Relaxed point defects in ScVO4 (I41/amd)

Each is one defect in a periodic cell, named by the atoms that it adds and removes. Nearby atoms may have rearranged, and its site needn't be the most stable one. Unless it was free, the lattice is the bulk crystal's, which may come from another functional.

Sc in place of one O atom (O47Sc13V12, charge +5), loosely relaxed in r2SCAN:
72
Lattice="6.78 -6.78 0 3.39 -3.39 9.1763 -3.39 -10.1699 3.0588" pbc="T T T"
V 3.222 -4.966 0.711
Sc 0.216 -2.164 0.783
Sc 5.321 -6.649 1.145
O 0.085 -4.073 1.063
O 0.033 -6.612 1.526
O 3.326 -6.463 1.601
O 3.469 -10.535 1.815
O 3.21 -3.759 1.883
Sc 3.211 -8.574 2.303
V 0.064 -5.198 2.397
O 5.561 -8.24 2.52
O 1.311 -1.789 2.741
O -1.373 -8.618 2.762
O 1.238 -8.615 2.781
O -1.234 -11.879 3.436
O 1.375 -11.856 3.41
O 5.514 -11.826 3.43
O 1.348 -5.099 3.547
Sc 3.453 -11.812 3.738
V 6.768 -8.42 3.801
V -0.081 -8.5 3.878
Sc 3.372 -5.029 3.976
O 3.367 -7.118 4.149
O 3.483 -14.016 4.213
O 3.428 -9.736 4.178
O 6.679 -9.738 4.867
O -0.057 -7.161 4.936
O 6.819 -7.157 4.941
O -0.031 -9.782 4.989
V 3.362 -8.416 5.266
Sc 0.006 -11.835 5.393
Sc 6.804 -11.85 5.391
V 3.365 -14.472 5.847
O 4.685 -11.838 5.789
O 2.109 -11.745 5.75
O 4.67 -4.935 5.862
O 2.001 -15.519 5.964
O 2.116 -4.883 6.002
O 4.639 -15.432 6.282
O 2.085 -8.462 6.408
O 4.667 -8.423 6.36
Sc 0.004 -8.479 6.842
Sc 6.732 -8.505 6.778
V 3.376 -11.795 6.859
V 3.419 -4.844 7.066
O 6.775 -13.154 7.284
O 0.074 -13.139 7.272
O -0.02 -10.545 7.348
O 6.694 -10.543 7.329
O 3.26 -13.499 7.45
O 3.441 -6.303 7.941
O 3.386 -10.636 8.096
Sc 3.364 -8.471 8.22
V -0.01 -11.864 8.403
V 6.704 -11.878 8.395
O 3.306 -3.709 8.551
Sc 3.446 -15.361 8.671
O 5.504 -15.195 8.744
O 5.45 -8.392 8.67
O 1.345 -8.475 8.791
O 8.156 -8.482 9.078
O 5.39 -11.998 9.485
O 1.312 -11.911 9.507
O 8.062 -11.835 9.493
O 5.488 -18.701 9.56
V 6.815 -15.201 9.86
Sc 3.373 -11.918 10.108
O 3.428 -14.013 10.319
O 3.486 -16.601 10.443
O 6.798 -16.471 11.013
Sc 6.867 -18.457 11.294
V 3.467 -15.262 11.517

Sc in place of one O atom (O47Sc13V12, charge +2, atomic moments summing to 2.8 μB), loosely relaxed in r2SCAN:
72
Lattice="6.78 -6.78 0 3.39 -3.39 9.1763 -3.39 -10.1699 3.0588" pbc="T T T"
Sc 0.23 -2.084 0.534
V 3.231 -4.93 0.741
O 0.155 -3.978 1.063
Sc 5.316 -6.462 1.619
O 3.544 -10.472 1.807
O 3.365 -6.386 1.9
O 3.304 -3.71 1.934
V 0.046 -5.162 2.344
Sc 3.153 -8.528 2.378
O 1.096 -1.564 2.533
O 1.159 -8.585 2.712
O -1.442 -8.637 2.795
O 5.271 -8.223 2.868
O 1.439 -11.779 3.225
O -1.169 -11.932 3.389
O 5.498 -11.796 3.383
O 1.322 -5.128 3.465
Sc 3.447 -11.892 3.784
V 6.701 -8.435 3.8
Sc 3.413 -5.053 3.846
V -0.128 -8.509 3.86
O 3.408 -14.034 4.131
O 3.286 -9.787 4.215
O 3.183 -7.134 4.294
O 6.761 -9.783 4.83
O -0.026 -9.802 4.95
O -0.092 -7.185 4.955
O 6.811 -7.2 4.952
V 3.301 -8.483 5.319
Sc 6.719 -11.881 5.382
Sc -0.076 -11.842 5.411
O 2.012 -11.956 5.657
O 4.648 -12.02 5.705
O 4.699 -5.023 5.716
V 3.524 -14.226 5.865
O 2.076 -4.947 5.886
O 2.074 -15.367 6.235
O 4.673 -8.526 6.326
O 4.682 -15.366 6.456
O 2.063 -8.608 6.49
V 3.269 -11.718 6.834
Sc 6.717 -8.533 6.792
Sc -0.04 -8.481 6.893
V 3.434 -4.976 6.88
O -0.117 -13.146 7.325
O -0.053 -10.562 7.321
O 6.74 -10.591 7.284
O 6.912 -13.167 7.403
O 3.328 -13.369 7.597
O 3.46 -6.412 7.843
O 3.474 -10.624 8.181
O 3.496 -3.804 8.182
Sc 3.416 -8.556 8.298
V -0.045 -11.858 8.43
Sc 3.439 -15.314 8.471
V 6.893 -11.834 8.45
O 5.506 -8.524 8.624
O 5.52 -15.181 8.818
O 1.38 -8.489 8.842
O 8.262 -8.69 9.171
O 1.312 -11.896 9.465
O 5.562 -11.901 9.53
O 5.456 -18.641 9.593
O 8.269 -11.659 9.554
V 6.847 -15.176 9.903
Sc 3.419 -11.898 9.967
O 3.393 -13.991 10.227
O 3.497 -16.627 10.399
O 3.372 -9.956 10.609
O 6.837 -16.489 10.993
Sc 6.762 -18.491 11.359
V 3.492 -15.251 11.407

Sc in place of one O atom (O47Sc13V12, charge +4, atomic moments summing to 0.9 μB), loosely relaxed in r2SCAN:
72
Lattice="6.78 -6.78 0 3.39 -3.39 9.1763 -3.39 -10.1699 3.0588" pbc="T T T"
Sc 0.225 -2.099 0.558
V 3.262 -5.006 0.739
O 0.068 -3.98 1.066
Sc 5.366 -6.534 1.626
O 3.491 -10.518 1.818
O 3.231 -3.689 1.769
O 3.344 -6.379 1.85
V 0.03 -5.173 2.333
Sc 3.161 -8.584 2.377
O 1.112 -1.597 2.543
O 1.171 -8.562 2.727
O -1.409 -8.574 2.761
O 5.273 -8.209 2.873
O 1.391 -11.807 3.348
O 5.489 -11.857 3.382
O -1.204 -11.838 3.379
O 1.319 -5.101 3.456
Sc 3.43 -11.873 3.737
V 6.715 -8.446 3.803
V -0.118 -8.478 3.868
Sc 3.368 -5.062 3.933
O 3.385 -14.049 4.13
O 3.312 -9.79 4.215
O 3.211 -7.142 4.287
O 6.745 -9.784 4.846
O 6.841 -7.199 4.946
O -0.028 -9.77 4.96
O -0.048 -7.158 4.962
V 3.322 -8.483 5.326
Sc 6.824 -11.87 5.384
Sc -0.059 -11.806 5.386
O 2.075 -11.873 5.749
O 4.714 -4.996 5.748
V 3.454 -14.332 5.833
O 4.696 -11.916 5.762
O 2.125 -4.928 5.871
O 1.988 -15.378 6.189
O 4.688 -15.351 6.365
O 4.674 -8.515 6.369
O 2.074 -8.569 6.488
V 3.38 -11.834 6.844
Sc 6.724 -8.522 6.76
Sc -0.01 -8.472 6.877
V 3.456 -4.951 6.919
O -0.076 -13.135 7.239
O -0.068 -10.56 7.319
O 6.764 -10.561 7.319
O 6.921 -13.144 7.387
O 3.307 -13.421 7.598
O 3.468 -6.397 7.854
O 3.411 -10.671 8.09
O 3.463 -3.781 8.231
Sc 3.38 -8.546 8.301
V -0.04 -11.873 8.395
V 6.874 -11.83 8.456
Sc 3.455 -15.355 8.568
O 5.497 -8.476 8.692
O 5.522 -15.192 8.761
O 1.362 -8.51 8.833
O 8.213 -8.658 9.194
O 1.302 -11.904 9.461
O 5.527 -11.908 9.516
O 5.469 -18.677 9.573
O 8.237 -11.661 9.587
V 6.821 -15.2 9.879
Sc 3.396 -11.901 10.026
O 3.444 -14.003 10.265
O 3.489 -16.62 10.414
O 3.416 -9.931 10.533
O 6.774 -16.495 10.989
Sc 6.814 -18.499 11.303
V 3.491 -15.255 11.455

Sc in place of one V atom (O48Sc13V11, charge -1, atomic moments summing to 0.8 μB), loosely relaxed in r2SCAN:
72
Lattice="6.78 -6.78 0 3.39 -3.39 9.1763 -3.39 -10.1699 3.0588" pbc="T T T"
Sc -0.022 -1.69 0.72
V 3.391 -5.071 0.769
O -0.024 -3.776 1.247
O 3.444 -6.393 1.846
O 3.467 -10.53 1.936
O 3.435 -3.762 1.861
Sc 3.417 -8.46 2.308
V 0 -5.114 2.288
O -1.274 -8.462 2.7
O 5.493 -8.445 2.714
O 1.35 -8.473 2.763
O 1.337 -1.673 2.755
O 1.339 -5.126 3.322
O -1.315 -11.899 3.394
O 5.5 -11.897 3.429
O 1.314 -11.837 3.381
Sc 3.406 -11.904 3.784
V 0.016 -8.484 3.825
V 6.793 -8.492 3.824
Sc 3.421 -5.107 3.865
O 3.417 -16.648 3.988
O 3.377 -13.897 4.025
O 3.432 -7.203 4.214
O 3.44 -9.824 4.332
O -0.035 -9.806 4.896
O 6.768 -9.82 4.894
O -0.038 -7.182 4.93
O 6.765 -7.196 4.941
Sc 6.765 -11.89 5.338
Sc 3.417 -15.291 5.353
Sc 0.008 -11.867 5.353
V 3.416 -8.48 5.359
O 2.056 -5.174 5.705
O 2.071 -11.919 5.785
O 4.703 -11.925 5.812
O 4.701 -5.168 5.913
O 2.072 -8.444 6.391
O 4.7 -8.431 6.497
O 4.777 -15.273 6.713
O 2.027 -15.236 6.688
V 3.377 -11.865 6.881
Sc -0.012 -8.459 6.93
Sc 6.779 -8.454 6.887
V 3.322 -5.136 6.872
O -0.024 -13.186 7.333
O 6.776 -13.146 7.319
O 0.036 -10.556 7.305
O 6.771 -10.53 7.314
O 3.291 -3.743 7.802
O 3.372 -10.518 7.92
O 3.374 -13.138 8.027
O 3.322 -6.387 8.057
Sc 3.385 -15.25 8.403
V -0.008 -11.861 8.408
V 6.749 -11.836 8.412
Sc 3.375 -8.458 8.413
O 8.059 -8.464 8.807
O 1.306 -8.42 8.77
O 5.439 -8.468 8.899
O 5.444 -15.169 9.013
O 5.436 -18.601 9.462
O 1.311 -11.869 9.489
O 8.054 -11.854 9.511
O 5.438 -11.845 9.505
Sc 3.364 -11.87 9.939
V 6.831 -15.19 9.951
O 3.355 -9.792 10.332
O 3.401 -16.574 10.397
O 3.351 -13.921 10.414
O 6.856 -16.564 10.918
Sc 6.78 -18.64 11.48
V 3.384 -15.253 11.475

V in place of one O atom (O47Sc12V13, charge +1, atomic moments summing to 1.7 μB), loosely relaxed in r2SCAN:
72
Lattice="6.78 -6.78 0 3.39 -3.39 9.1763 -3.39 -10.1699 3.0588" pbc="T T T"
Sc 0.165 -1.873 0.626
V 3.263 -4.996 0.777
O 0.083 -3.846 1.152
V 5.162 -6.572 1.464
O 3.501 -10.465 1.826
O 3.203 -6.437 1.906
O 3.285 -3.727 1.937
V 0.023 -5.132 2.292
Sc 3.17 -8.5 2.411
O 1.162 -8.537 2.69
O 5.362 -8.255 2.665
O 1.238 -1.675 2.676
O -1.434 -8.578 2.838
O 5.473 -11.858 3.34
O -1.208 -11.867 3.418
O 1.39 -11.825 3.376
O 1.275 -5.097 3.462
Sc 3.434 -11.865 3.825
V 6.707 -8.41 3.767
Sc 3.342 -5.072 3.841
V -0.097 -8.493 3.865
O 3.496 -13.91 4.168
O 3.313 -9.774 4.235
O 3.235 -7.159 4.289
O 6.669 -9.756 4.808
O -0.029 -9.789 4.966
O -0.077 -7.167 4.956
O 6.775 -7.177 4.957
Sc 6.795 -11.85 5.336
V 3.446 -15.105 5.374
Sc -0.021 -11.861 5.42
V 3.298 -8.48 5.357
O 4.741 -5.083 5.694
O 2.076 -11.886 5.798
O 4.705 -11.88 5.756
O 2.112 -5.004 5.843
O 1.918 -15.464 6.121
O 4.647 -8.466 6.387
O 2.032 -8.518 6.487
O 4.669 -15.36 6.565
Sc 6.701 -8.494 6.779
V 3.4 -11.901 6.867
Sc -0.045 -8.476 6.918
V 3.477 -5.037 6.865
O 6.728 -10.569 7.211
O -0.047 -10.557 7.343
O -0.019 -13.161 7.351
O 6.889 -13.164 7.377
O 3.382 -13.238 7.936
O 3.476 -6.39 7.935
O 3.419 -10.607 7.987
O 3.551 -3.772 8.033
V -0.027 -11.857 8.444
V 6.832 -11.807 8.387
Sc 3.444 -8.512 8.354
Sc 3.496 -15.287 8.502
O 5.519 -8.546 8.651
O 5.546 -15.197 8.856
O 1.398 -8.49 8.877
O 8.267 -8.615 9.161
O 8.23 -11.578 9.41
O 5.521 -11.877 9.492
O 1.309 -11.835 9.51
O 5.445 -18.665 9.571
V 6.866 -15.189 9.945
Sc 3.422 -11.901 9.895
O 3.43 -13.983 10.341
O 3.491 -16.609 10.423
O 3.433 -9.852 10.409
O 6.786 -16.5 11.025
Sc 6.749 -18.558 11.39
V 3.48 -15.264 11.478

V in place of one O atom (O47Sc12V13, charge +3, atomic moments summing to 1.7 μB), loosely relaxed in r2SCAN:
72
Lattice="6.78 -6.78 0 3.39 -3.39 9.1763 -3.39 -10.1699 3.0588" pbc="T T T"
Sc 0.248 -1.905 0.519
V 3.302 -5.052 0.744
O 0.099 -3.856 1.107
V 5.173 -6.689 1.522
O 3.196 -6.438 1.843
O 3.326 -3.763 1.848
O 3.484 -10.501 1.877
V 0.051 -5.144 2.265
Sc 2.948 -8.549 2.453
O 0.831 -8.572 2.643
O 1.172 -1.59 2.608
O 5.218 -8.246 2.723
O 5.443 -5.464 2.897
O 5.513 -11.874 3.334
O 1.437 -11.794 3.299
O -1.134 -11.832 3.436
O 1.323 -5.077 3.416
O -1.982 -8.763 3.639
V 6.662 -8.4 3.725
Sc 3.461 -11.761 3.831
Sc 3.397 -5.061 3.798
V -0.249 -8.533 3.993
O 3.147 -9.713 4.237
O 3.12 -7.135 4.246
O 3.249 -13.675 4.57
O 6.707 -9.735 4.783
O -0.065 -7.158 4.949
O 6.786 -7.163 4.894
O 0.11 -9.752 5.095
V 3.66 -15.152 5.197
Sc 6.815 -11.81 5.301
Sc -0.028 -11.855 5.404
V 3.253 -8.421 5.364
O 4.756 -5.098 5.56
O 4.725 -11.732 5.711
O 2.032 -11.727 5.821
O 2.138 -4.989 5.815
O 4.656 -8.461 6.314
O 4.705 -15.28 6.563
O 2.061 -8.447 6.578
Sc 6.693 -8.475 6.685
V 3.407 -11.855 6.796
V 3.527 -5.064 6.781
Sc 0.003 -8.479 7.041
O 6.763 -10.549 7.228
O 0.004 -13.151 7.273
O 6.911 -13.154 7.384
O -0.06 -10.568 7.412
O 3.409 -13.193 7.881
O 3.553 -6.409 7.865
O 3.463 -10.592 7.963
O 3.638 -3.816 7.966
V 0.014 -11.897 8.441
V 6.885 -11.804 8.385
Sc 3.419 -8.509 8.373
Sc 3.521 -15.254 8.454
O 5.566 -8.483 8.648
O 5.561 -15.26 8.92
O 1.377 -8.519 8.936
O 8.326 -8.715 9.254
O 8.318 -11.58 9.368
O 5.593 -11.888 9.543
O 5.47 -18.716 9.556
O 1.323 -11.865 9.586
Sc 3.487 -11.908 9.712
V 6.863 -15.263 10.032
O 3.405 -13.992 10.267
O 3.503 -16.617 10.395
O 3.447 -9.864 10.381
O 6.85 -16.569 11.153
Sc 6.74 -18.657 11.302
V 3.514 -15.253 11.434

V in place of one O atom (O47Sc12V13, charge +5, atomic moments summing to 1.8 μB), loosely relaxed in r2SCAN:
72
Lattice="6.78 -6.78 0 3.39 -3.39 9.1763 -3.39 -10.1699 3.0588" pbc="T T T"
O 5.03 -5.235 0.117
V 5.139 -7.056 0.702
Sc 0.429 -2.111 0.71
V 3.357 -5.12 0.756
O 0.167 -4.026 1.086
O 3.397 -6.69 1.563
O 3.495 -10.443 1.899
O 3.312 -3.908 1.92
O 5.798 -8.006 2.189
V 0.1 -5.261 2.317
Sc 2.721 -8.555 2.42
O 0.664 -8.761 2.687
O 1.449 -1.794 2.718
O 1.462 -11.876 3.338
O -1.062 -11.868 3.402
O 5.559 -11.875 3.379
O 1.385 -5.155 3.449
V 6.822 -8.356 3.647
Sc 3.506 -11.646 3.828
O -2.235 -8.839 3.825
Sc 3.472 -4.994 3.947
V -0.415 -8.638 4.036
O 3.229 -7.095 4.123
O 3.121 -9.625 4.214
O 6.651 -9.683 4.714
O 3.309 -13.489 4.783
O -0.113 -7.198 4.804
O 6.907 -7.131 4.804
O 0.006 -9.776 5.202
Sc 0.131 -11.941 5.283
Sc 6.77 -11.824 5.259
V 3.28 -8.324 5.321
V 3.535 -15.011 5.351
O 4.728 -11.542 5.727
O 2.048 -11.532 5.834
O 4.675 -4.921 5.794
O 2.1 -5.007 5.941
O 2.108 -15.465 6.196
O 4.654 -8.411 6.324
O 2.065 -8.302 6.512
O 4.702 -15.114 6.566
Sc 6.693 -8.479 6.616
V 3.406 -11.761 6.799
Sc 0.038 -8.47 7.045
V 3.418 -4.95 6.987
O 6.598 -13.13 7.119
O 0.099 -13.092 7.236
O 6.743 -10.502 7.329
O -0.014 -10.472 7.618
O 3.342 -13.136 7.853
O 3.621 -6.373 7.893
O 3.434 -10.546 8.018
V 6.633 -11.917 8.276
Sc 3.421 -8.475 8.321
Sc 3.454 -15.194 8.411
O 3.293 -3.826 8.442
V 0.012 -11.897 8.455
O 5.615 -8.419 8.697
O 5.547 -15.174 8.947
O 1.375 -8.403 8.891
O 8.14 -12.079 9.13
O 5.444 -12.011 9.538
O 5.47 -18.783 9.578
O 1.284 -11.977 9.674
Sc 3.393 -11.969 9.709
V 6.875 -15.188 10.015
O 3.419 -14.046 10.243
O 3.537 -16.657 10.346
O 3.441 -10.019 10.523
O 6.901 -16.493 11.165
Sc 6.79 -18.522 11.273
V 3.58 -15.31 11.385

V in place of one O atom (O47Sc12V13, charge +7), loosely relaxed in r2SCAN:
72
Lattice="6.78 -6.78 0 3.39 -3.39 9.1763 -3.39 -10.1699 3.0588" pbc="T T T"
Sc 0.511 -2.017 0.7
V 3.29 -5.032 0.82
O 0.078 -3.899 1.128
O 3.548 -6.652 1.457
O 6.23 -6.971 1.661
O 3.566 -10.304 1.776
O 3.344 -3.881 2.027
V 0.054 -5.211 2.253
Sc 2.748 -8.542 2.461
O 0.746 -8.631 2.614
O 1.104 -1.933 2.824
O 1.616 -11.718 2.982
O 1.397 -5.291 3.313
O 5.588 -11.769 3.42
O -0.957 -11.916 3.605
O -1.998 -8.98 3.584
Sc 3.493 -11.831 3.86
V 6.634 -8.621 3.947
V -0.332 -8.707 3.979
Sc 3.424 -5.034 3.98
O 3.376 -7.175 4.075
O 3.299 -9.709 4.217
O 3.284 -13.935 4.396
O 6.793 -7.251 4.846
O -0.134 -7.29 4.873
O 0.125 -9.851 5.132
O 6.859 -9.805 5.111
Sc 6.761 -12.047 5.198
V 3.374 -8.395 5.324
V 3.437 -15.317 5.364
Sc -0.005 -11.892 5.603
O 2.063 -11.866 5.664
O 4.723 -11.771 5.759
O 2.068 -5.16 5.849
O 4.636 -4.963 5.815
O 4.745 -8.463 6.328
O 2.119 -15.31 6.452
O 4.694 -15.276 6.471
O 2.119 -8.337 6.468
V 3.36 -11.847 6.787
Sc 6.742 -8.437 6.903
V 3.354 -4.978 6.914
Sc 0.045 -8.5 6.955
O 6.642 -13.112 7.161
O -0.08 -13.143 7.44
O -0.018 -10.565 7.447
O 7.026 -10.474 7.817
O 3.348 -13.16 7.892
O 3.328 -10.558 7.916
O 3.574 -6.311 7.942
O 3.094 -3.697 8.252
Sc 3.419 -15.196 8.414
V 6.704 -12.026 8.427
Sc 3.326 -8.498 8.364
V -0.033 -11.842 8.553
O 1.291 -8.324 8.798
O 5.486 -8.335 8.823
O 5.496 -15.165 8.897
O 8.212 -8.539 9.082
O 8.217 -12.086 9.467
O 5.421 -11.986 9.524
V 8.524 -10.359 9.504
O 5.456 -18.537 9.666
O 1.256 -11.881 9.723
Sc 3.34 -11.93 9.71
V 6.826 -15.077 9.969
O 3.453 -16.589 10.342
O 3.252 -13.992 10.268
O 3.31 -9.885 10.341
O 7.054 -16.35 11.129
Sc 6.854 -18.276 11.409
V 3.54 -15.241 11.398

V in place of one O atom (O47Sc12V13, charge +2, atomic moments summing to 2.6 μB), loosely relaxed in r2SCAN:
72
Lattice="6.78 -6.78 0 3.39 -3.39 9.1763 -3.39 -10.1699 3.0588" pbc="T T T"
Sc 0.248 -1.901 0.546
V 3.31 -5.037 0.748
O 0.105 -3.862 1.119
V 5.179 -6.694 1.492
O 3.482 -10.489 1.87
O 3.217 -6.43 1.87
O 3.32 -3.745 1.861
V 0.062 -5.149 2.271
Sc 2.966 -8.532 2.452
O 0.84 -8.576 2.644
O 1.178 -1.627 2.61
O 5.219 -8.286 2.737
O 5.517 -11.886 3.331
O 1.432 -11.775 3.285
O -1.134 -11.823 3.422
O 1.33 -5.081 3.423
O -1.959 -8.735 3.628
V 6.657 -8.406 3.727
Sc 3.458 -11.769 3.81
Sc 3.436 -5.072 3.788
V -0.249 -8.531 3.993
O 3.152 -9.717 4.241
O 3.121 -7.136 4.263
O 3.229 -13.684 4.465
O 6.699 -9.745 4.787
O 6.791 -7.176 4.909
O -0.048 -7.158 4.956
O 0.108 -9.761 5.093
V 3.6 -15.129 5.226
Sc 6.818 -11.813 5.307
Sc -0.04 -11.859 5.408
V 3.26 -8.428 5.369
O 4.752 -5.097 5.596
O 4.718 -11.75 5.703
O 2.03 -11.736 5.817
O 2.129 -4.991 5.835
O 2.054 -15.557 6.046
O 4.662 -8.464 6.32
O 4.725 -15.297 6.554
O 2.063 -8.454 6.575
Sc 6.704 -8.487 6.707
V 3.403 -11.852 6.794
V 3.515 -5.055 6.806
Sc -0.01 -8.481 7.017
O 6.759 -10.557 7.221
O 0.019 -13.157 7.295
O 6.89 -13.159 7.381
O -0.048 -10.571 7.42
O 3.405 -13.196 7.867
O 3.551 -6.408 7.875
O 3.463 -10.59 7.961
O 3.624 -3.796 7.982
Sc 3.505 -15.271 8.407
V 6.883 -11.809 8.386
Sc 3.432 -8.504 8.375
V 0.028 -11.899 8.453
O 5.554 -8.498 8.653
O 5.548 -15.248 8.911
O 1.381 -8.503 8.927
O 8.286 -8.713 9.181
O 8.314 -11.631 9.352
O 5.477 -18.714 9.553
O 1.335 -11.858 9.602
O 5.59 -11.88 9.553
Sc 3.494 -11.911 9.716
V 6.858 -15.239 10.01
O 3.399 -13.989 10.249
O 3.506 -16.627 10.404
O 3.454 -9.865 10.378
O 6.846 -16.554 11.113
Sc 6.734 -18.629 11.331
V 3.51 -15.247 11.417

V in place of one O atom (O47Sc12V13, charge +4, atomic moments summing to 1 μB), loosely relaxed in r2SCAN:
72
Lattice="6.78 -6.78 0 3.39 -3.39 9.1763 -3.39 -10.1699 3.0588" pbc="T T T"
O 4.985 -5.337 0.126
Sc 0.329 -2.006 0.458
V 3.344 -5.033 0.743
O 0.122 -3.894 1.088
V 5.122 -6.767 1.55
O 3.217 -6.41 1.846
O 3.323 -3.739 1.826
O 3.494 -10.496 1.875
V 0.059 -5.171 2.262
Sc 2.883 -8.573 2.481
O 1.1 -1.534 2.536
O 0.77 -8.576 2.651
O 5.159 -8.262 2.768
O 5.416 -5.466 2.907
O 5.525 -11.882 3.332
O 1.468 -11.795 3.282
O -1.094 -11.831 3.43
O 1.327 -5.095 3.413
O -2.075 -8.803 3.685
V 6.639 -8.402 3.721
Sc 3.482 -11.742 3.834
Sc 3.392 -5.065 3.802
V -0.314 -8.533 4.001
O 3.114 -9.714 4.244
O 3.087 -7.143 4.255
O 3.258 -13.624 4.672
O 6.734 -9.734 4.77
O -0.105 -7.158 4.947
O 6.773 -7.161 4.871
O 0.098 -9.735 5.09
V 3.613 -15.131 5.234
Sc 6.815 -11.812 5.297
Sc -0.034 -11.831 5.403
V 3.246 -8.424 5.373
O 4.761 -5.088 5.549
O 4.735 -11.693 5.713
O 2.02 -11.694 5.833
O 2.146 -4.977 5.81
O 4.658 -8.48 6.315
O 4.69 -15.252 6.559
O 2.056 -8.455 6.587
Sc 6.694 -8.472 6.669
V 3.408 -11.853 6.787
V 3.538 -5.063 6.767
Sc 0.008 -8.467 7.05
O -0.023 -13.144 7.249
O 6.783 -10.544 7.26
O 6.937 -13.136 7.398
O -0.098 -10.563 7.383
O 3.574 -6.435 7.824
O 3.411 -13.191 7.875
O 3.478 -10.598 7.963
O 3.663 -3.832 7.969
V 0.001 -11.891 8.41
V 6.923 -11.796 8.406
Sc 3.419 -8.536 8.369
Sc 3.523 -15.244 8.461
O 5.598 -8.455 8.668
O 5.569 -15.258 8.919
O 1.378 -8.53 8.945
O 8.398 -11.571 9.397
O 5.471 -18.714 9.547
O 5.622 -11.878 9.548
O 1.315 -11.858 9.558
Sc 3.487 -11.916 9.692
V 6.866 -15.265 10.041
O 3.423 -13.989 10.261
O 3.524 -16.623 10.385
O 3.457 -9.884 10.375
O 6.862 -16.573 11.174
Sc 6.76 -18.647 11.251
V 3.549 -15.253 11.418

V in place of one O atom (O47Sc12V13, charge +6, atomic moments summing to 0.9 μB), loosely relaxed in r2SCAN:
72
Lattice="6.78 -6.78 0 3.39 -3.39 9.1763 -3.39 -10.1699 3.0588" pbc="T T T"
Sc 0.401 -1.946 0.659
V 3.279 -4.994 0.809
O 0.056 -3.859 1.162
O 3.491 -6.625 1.477
O 6.214 -6.903 1.638
O 3.536 -10.392 1.833
O 3.333 -3.861 2.037
V 0.051 -5.192 2.251
Sc 2.798 -8.553 2.429
O 0.796 -8.581 2.604
O 1.095 -1.895 2.824
O 1.548 -11.777 3.057
O 1.377 -5.267 3.34
O 5.566 -11.818 3.403
O -1.928 -8.967 3.539
O -1.034 -11.908 3.589
Sc 3.465 -11.865 3.848
V -0.287 -8.699 3.962
V 6.644 -8.605 3.964
Sc 3.415 -5.024 4
O 3.414 -7.184 4.068
O 3.28 -9.728 4.223
O 3.289 -13.976 4.398
O -0.113 -7.298 4.895
O 6.811 -7.237 4.863
O 0.162 -9.857 5.106
O 6.871 -9.806 5.114
Sc 6.771 -12.055 5.189
V 3.39 -8.407 5.315
V 3.417 -15.339 5.392
Sc -0.023 -11.892 5.569
O 2.064 -11.886 5.686
O 4.725 -11.786 5.738
O 2.058 -5.153 5.843
O 4.63 -4.929 5.828
O 4.78 -8.488 6.287
O 2.12 -15.276 6.501
O 4.701 -15.311 6.471
O 2.142 -8.332 6.473
V 3.377 -11.852 6.786
Sc 0.055 -8.487 6.936
Sc 6.765 -8.436 6.93
V 3.342 -4.995 6.933
O 6.675 -13.115 7.159
O -0.071 -13.127 7.413
O -0.02 -10.551 7.43
O 3.377 -13.152 7.908
O 3.358 -10.551 7.902
O 7.062 -10.454 7.895
O 3.591 -6.348 7.938
O 3.142 -3.737 8.218
Sc 3.401 -15.19 8.434
Sc 3.319 -8.487 8.379
V 6.769 -12.057 8.454
V -0.011 -11.832 8.53
O 1.281 -8.357 8.803
O 5.467 -8.327 8.812
O 5.48 -15.172 8.907
O 8.177 -8.42 9.029
O 8.226 -12.131 9.462
O 5.46 -12.032 9.536
V 8.415 -10.272 9.509
O 5.466 -18.56 9.628
O 1.283 -11.864 9.695
Sc 3.376 -11.913 9.712
V 6.809 -15.129 9.974
O 3.413 -16.572 10.328
O 3.271 -13.971 10.3
O 3.339 -9.854 10.313
O 6.989 -16.415 11.123
Sc 6.851 -18.369 11.397
V 3.496 -15.245 11.416
